Relaxed point defects in MgZnO2 (P3m1)

Each is one defect in a periodic cell, named by the atoms that it adds and removes. Nearby atoms may have rearranged, and its site needn't be the most stable one. Unless it was free, the lattice is the bulk crystal's, which may come from another functional.

Zn in place of one O atom (Mg18O35Zn19, charge +3, atomic moments summing to 0.6 μB), relaxed in r2SCAN:
72
Lattice="9.7839 0 0 4.892 8.4731 0 0 0 10.2552" pbc="T T T"
Mg 6.475 0.012 0.038
Mg 3.251 5.591 0.036
Mg 9.768 5.634 0.02
O 9.774 1.871 0.406
O 6.511 7.525 0.4
O 3.261 1.876 0.526
O 6.523 1.888 0.544
O 4.901 4.699 0.543
O 8.129 4.69 0.53
O 13.043 7.524 0.534
O 11.392 4.662 0.603
O 9.74 7.526 0.6
Zn 9.694 2.121 2.284
Zn 6.69 7.333 2.28
Zn 12.803 7.385 2.438
Zn 3.328 1.915 2.47
Zn 6.503 1.887 2.502
Zn 4.89 4.682 2.502
Zn 8.125 4.689 2.499
Zn 11.378 4.658 2.561
Zn 9.729 7.518 2.561
O 4.896 2.823 3.144
O 8.146 2.809 3.126
O 3.241 5.615 3.132
O 6.507 5.649 3.119
O 9.759 5.628 3.124
O 11.384 8.466 3.131
O 3.112 0.031 3.203
O 1.582 2.654 3.214
Zn 1.107 0.632 3.953
Mg 8.177 2.804 5.105
Mg 4.94 2.85 5.118
Mg 3.257 5.64 5.115
Mg 9.776 5.642 5.103
Mg 6.515 5.684 5.097
Mg 11.409 8.469 5.114
Mg 3.36 0.013 5.23
Mg 1.692 2.899 5.239
O 6.466 7.667 5.547
O 9.866 1.779 5.574
O 8.145 4.707 5.627
O 3.299 1.902 5.652
O 6.553 1.867 5.655
O 4.897 4.74 5.654
O 11.403 4.742 5.679
O 9.81 7.501 5.676
O 12.925 7.459 5.774
Mg 14.522 8.386 6.07
Zn 3.324 1.917 7.63
Zn 6.501 1.869 7.625
Zn 4.87 4.693 7.623
Zn 8.161 4.713 7.597
Zn 9.807 7.49 7.65
Zn 9.805 1.991 7.726
Zn 11.396 4.738 7.653
Zn 6.628 7.496 7.732
Zn 12.807 7.392 7.775
O 14.646 8.447 8.069
O 3.293 0.023 8.199
O 1.667 2.832 8.205
O 8.148 2.825 8.191
O 6.52 5.644 8.188
O 6.462 0.025 8.335
O 4.918 2.839 8.263
O 3.254 5.581 8.333
O 9.771 5.636 8.294
Mg 14.639 8.45 10.108
Mg 3.287 0.018 10.174
Mg 1.663 2.827 10.178
Mg 4.9 2.825 10.23
Mg 8.101 2.835 10.159
Mg 6.508 5.592 10.158

One Mg vacancy (Mg35O72Zn36, charge -2), relaxed in r2SCAN:
143
Lattice="9.7839 -5.6487 -5.1276 0 11.2975 -5.1276 9.7839 5.6487 5.1276" pbc="T T T"
Zn 8.209 4.739 -7.801
Zn 11.36 4.739 -7.8
Zn 9.784 7.469 -7.799
Zn 9.784 1.919 -7.708
Zn 6.554 7.514 -7.708
Zn 13.014 7.514 -7.708
O 9.784 0.014 -7.1
O 8.165 2.838 -7.058
O 11.404 2.837 -7.058
O 6.539 5.652 -7.058
O 13.03 5.652 -7.058
O 4.904 8.466 -7.1
O 8.159 8.458 -7.058
O 11.41 8.458 -7.058
O 14.665 8.466 -7.101
O 9.785 5.649 -7.029
Mg 6.519 0.022 -5.129
Mg 9.784 -0.017 -5.117
Mg 13.048 0.022 -5.129
Mg 4.908 2.834 -5.124
Mg 8.164 2.844 -5.09
Mg 11.403 2.844 -5.09
Mg 14.659 2.834 -5.124
Mg 3.279 5.635 -5.129
Mg 6.545 5.648 -5.09
Mg 9.784 5.649 -5.073
Mg 13.023 5.648 -5.09
Mg 16.289 5.635 -5.129
Mg 4.878 8.481 -5.117
Mg 8.165 8.454 -5.09
Mg 11.403 8.454 -5.09
Mg 14.69 8.481 -5.117
Mg 6.543 11.288 -5.129
Mg 9.784 11.278 -5.124
Mg 13.025 11.289 -5.129
O 8.127 -0.918 -4.585
O 11.441 -0.918 -4.585
O 6.527 1.896 -4.559
O 9.784 1.871 -4.554
O 13.04 1.896 -4.559
O 4.905 4.705 -4.559
O 14.663 4.705 -4.559
O 3.268 7.497 -4.585
O 6.512 7.537 -4.554
O 13.055 7.537 -4.554
O 16.299 7.498 -4.584
O 8.162 10.345 -4.559
O 11.406 10.346 -4.559
O 4.925 10.367 -4.584
O 14.643 10.367 -4.584
O 9.784 -3.535 -4.53
O 8.164 4.713 -4.489
O 11.405 4.713 -4.489
O 9.784 7.52 -4.489
O 1.829 10.241 -4.531
O 17.739 10.241 -4.532
Zn 4.917 -0.952 -2.587
Zn 8.168 -0.992 -2.609
Zn 11.401 -0.992 -2.61
Zn 14.651 -0.952 -2.587
Zn 3.266 1.886 -2.586
Zn 6.528 1.875 -2.576
Zn 9.784 1.86 -2.574
Zn 13.041 1.875 -2.576
Zn 16.302 1.885 -2.586
Zn 1.634 4.735 -2.587
Zn 4.887 4.715 -2.576
Zn 14.681 4.715 -2.576
Zn 17.934 4.735 -2.587
Zn 6.503 7.543 -2.574
Zn 13.066 7.543 -2.574
Zn 3.224 7.57 -2.609
Zn 16.344 7.57 -2.61
Zn 4.841 10.369 -2.609
Zn 8.144 10.356 -2.576
Zn 11.424 10.356 -2.576
Zn 14.727 10.369 -2.609
Zn 6.501 13.164 -2.587
Zn 9.784 13.175 -2.586
Zn 13.067 13.164 -2.587
Zn 8.183 4.725 -2.492
Zn 11.386 4.725 -2.491
Zn 9.785 7.497 -2.491
O 3.296 0.008 -1.988
O 6.548 -0.01 -1.978
O 9.784 -0.024 -1.973
O 13.02 -0.01 -1.978
O 16.273 0.007 -1.988
O 4.9 2.829 -1.964
O 8.157 2.806 -1.965
O 11.411 2.806 -1.965
O 14.668 2.829 -1.965
O 1.654 2.85 -1.988
O 17.914 2.85 -1.988
O 3.265 5.676 -1.978
O 6.509 5.661 -1.966
O 13.061 5.662 -1.965
O 16.303 5.676 -1.978
O 4.871 8.485 -1.973
O 8.136 8.479 -1.965
O 11.433 8.48 -1.966
O 14.697 8.486 -1.973
O 6.501 11.281 -1.978
O 9.784 11.288 -1.965
O 13.067 11.281 -1.978
O 8.143 14.089 -1.988
O 11.425 14.089 -1.988
O 9.784 5.649 -1.805
Mg 3.259 0.007 -0.002
Mg 16.309 0.007 -0.003
Mg 1.635 2.819 -0.002
Mg 4.902 2.83 0.016
Mg 8.152 2.808 0.012
Mg 11.416 2.808 0.012
Mg 14.666 2.83 0.016
Mg 17.932 2.819 -0.002
Mg 6.508 5.655 0.012
Mg 13.06 5.656 0.012
Mg 8.14 8.482 0.012
Mg 11.428 8.482 0.012
Mg 9.784 11.286 0.016
Mg 8.161 14.12 -0.002
Mg 11.407 14.12 -0.002
Mg 9.784 5.649 0.308
O 8.076 4.663 0.534
O 11.491 4.663 0.535
O 9.784 7.62 0.535
O 3.282 1.895 0.561
O 6.521 1.866 0.554
O 9.784 1.86 0.554
O 13.046 1.866 0.554
O 16.286 1.895 0.561
O 4.877 4.714 0.554
O 14.691 4.714 0.554
O 6.503 7.543 0.554
O 13.065 7.543 0.554
O 8.139 10.365 0.554
O 11.428 10.365 0.554
O 9.784 13.156 0.561
Zn 8.126 4.692 2.579
Zn 11.442 4.692 2.579
O 9.784 5.649 2.55
Zn 9.784 7.563 2.579

One Zn vacancy (Mg36O72Zn35, charge -2), relaxed in r2SCAN:
143
Lattice="9.7839 -5.6487 -5.1276 0 11.2975 -5.1276 9.7839 5.6487 5.1276" pbc="T T T"
Mg 9.784 5.645 -10.233
Zn 9.784 1.928 -7.71
Zn 8.169 4.744 -7.732
Zn 11.398 4.744 -7.732
Zn 6.561 7.527 -7.73
Zn 13.005 7.528 -7.731
O 9.784 0.026 -7.118
O 8.116 2.806 -7.127
O 11.451 2.806 -7.126
O 9.783 5.438 -7.051
O 6.496 5.633 -7.112
O 13.072 5.633 -7.112
O 4.857 8.451 -7.127
O 14.71 8.451 -7.127
O 11.595 8.578 -7.052
O 7.969 8.579 -7.05
Mg 8.159 2.859 -5.154
Mg 11.407 2.859 -5.154
Mg 9.783 5.67 -5.161
Mg 4.923 8.462 -5.154
Mg 8.171 8.462 -5.16
Mg 11.395 8.462 -5.162
Mg 14.644 8.462 -5.154
Mg 8.149 -2.822 -5.105
Mg 11.418 -2.822 -5.105
Mg 6.52 0.015 -5.122
Mg 9.784 0.01 -5.14
Mg 13.047 0.016 -5.122
Mg 4.892 2.835 -5.124
Mg 14.675 2.835 -5.124
Mg 3.271 5.643 -5.125
Mg 16.295 5.643 -5.125
Mg 6.533 5.655 -5.131
Mg 13.033 5.655 -5.132
Mg 1.642 8.463 -5.122
Mg 17.925 8.463 -5.122
Mg 9.783 11.283 -5.133
O 9.783 -3.766 -5.026
O 8.151 -0.914 -4.597
O 11.416 -0.914 -4.597
O 6.532 1.907 -4.591
O 9.783 1.902 -4.599
O 13.034 1.907 -4.591
O 4.903 4.714 -4.566
O 14.663 4.713 -4.566
O 3.286 7.528 -4.592
O 16.28 7.528 -4.592
O 1.653 10.34 -4.596
O 4.908 10.346 -4.597
O 14.659 10.346 -4.597
O 17.914 10.34 -4.596
O 8.151 4.723 -4.54
O 11.415 4.723 -4.54
O 6.534 7.523 -4.54
O 9.783 7.531 -4.524
O 13.032 7.523 -4.541
O 8.166 10.349 -4.539
O 11.4 10.349 -4.541
Zn 4.93 -0.963 -2.582
Zn 8.176 -0.974 -2.605
Zn 11.391 -0.974 -2.605
Zn 14.637 -0.963 -2.582
Zn 3.292 1.878 -2.573
Zn 6.545 1.904 -2.608
Zn 9.783 1.893 -2.617
Zn 13.021 1.903 -2.607
Zn 16.276 1.878 -2.572
Zn 1.642 4.737 -2.573
Zn 4.908 4.716 -2.579
Zn 8.171 4.73 -2.565
Zn 11.396 4.73 -2.565
Zn 14.658 4.714 -2.579
Zn 17.925 4.737 -2.573
Zn 3.291 7.541 -2.609
Zn 6.551 7.535 -2.565
Zn 9.784 7.532 -2.561
Zn 13.016 7.534 -2.567
Zn 16.276 7.541 -2.608
Zn 4.9 10.35 -2.616
Zn 8.164 10.329 -2.565
Zn 11.402 10.329 -2.566
Zn 14.667 10.35 -2.615
Zn 6.529 13.149 -2.608
Zn 13.037 13.149 -2.607
Zn 9.782 13.161 -2.582
O 3.283 -0.013 -1.989
O 6.525 0.041 -1.999
O 9.784 0.031 -1.986
O 13.042 0.04 -1.998
O 16.284 -0.012 -1.989
O 4.921 2.837 -1.972
O 8.167 2.84 -1.972
O 11.4 2.839 -1.972
O 14.646 2.836 -1.971
O 1.706 2.868 -2
O 17.862 2.868 -2
O 3.288 5.668 -1.974
O 16.279 5.667 -1.974
O 4.912 8.477 -1.972
O 14.655 8.477 -1.972
O 6.528 11.277 -1.972
O 13.039 11.276 -1.972
O 8.15 14.09 -1.974
O 11.416 14.089 -1.974
O 6.53 5.653 -1.946
O 9.784 5.663 -1.894
O 13.038 5.652 -1.946
O 8.165 8.466 -1.895
O 11.403 8.466 -1.896
O 9.783 11.289 -1.946
Mg 3.269 -0.005 -0.01
Mg 6.547 -0.023 -0.026
Mg 13.019 -0.023 -0.025
Mg 16.298 -0.005 -0.01
Mg 4.906 2.819 0.007
Mg 8.162 2.818 0.002
Mg 11.404 2.817 0.003
Mg 14.661 2.819 0.008
Mg 6.519 5.647 0.029
Mg 13.048 5.646 0.029
Mg 9.783 11.301 0.03
Mg 9.783 5.663 0.099
Mg 8.165 8.465 0.098
Mg 11.401 8.465 0.097
O 3.286 1.871 0.532
O 6.538 1.862 0.536
O 13.028 1.862 0.537
O 16.281 1.871 0.532
O 9.783 1.868 0.56
O 4.885 4.704 0.555
O 8.14 4.691 0.566
O 11.427 4.691 0.565
O 14.682 4.704 0.555
O 6.502 7.528 0.566
O 13.064 7.528 0.566
O 8.145 10.375 0.565
O 11.422 10.374 0.565
O 9.783 13.189 0.555
O 9.783 7.532 0.684
Zn 8.133 4.683 2.555
Zn 11.435 4.683 2.555
Zn 9.784 7.531 2.776
O 9.784 5.562 3.128
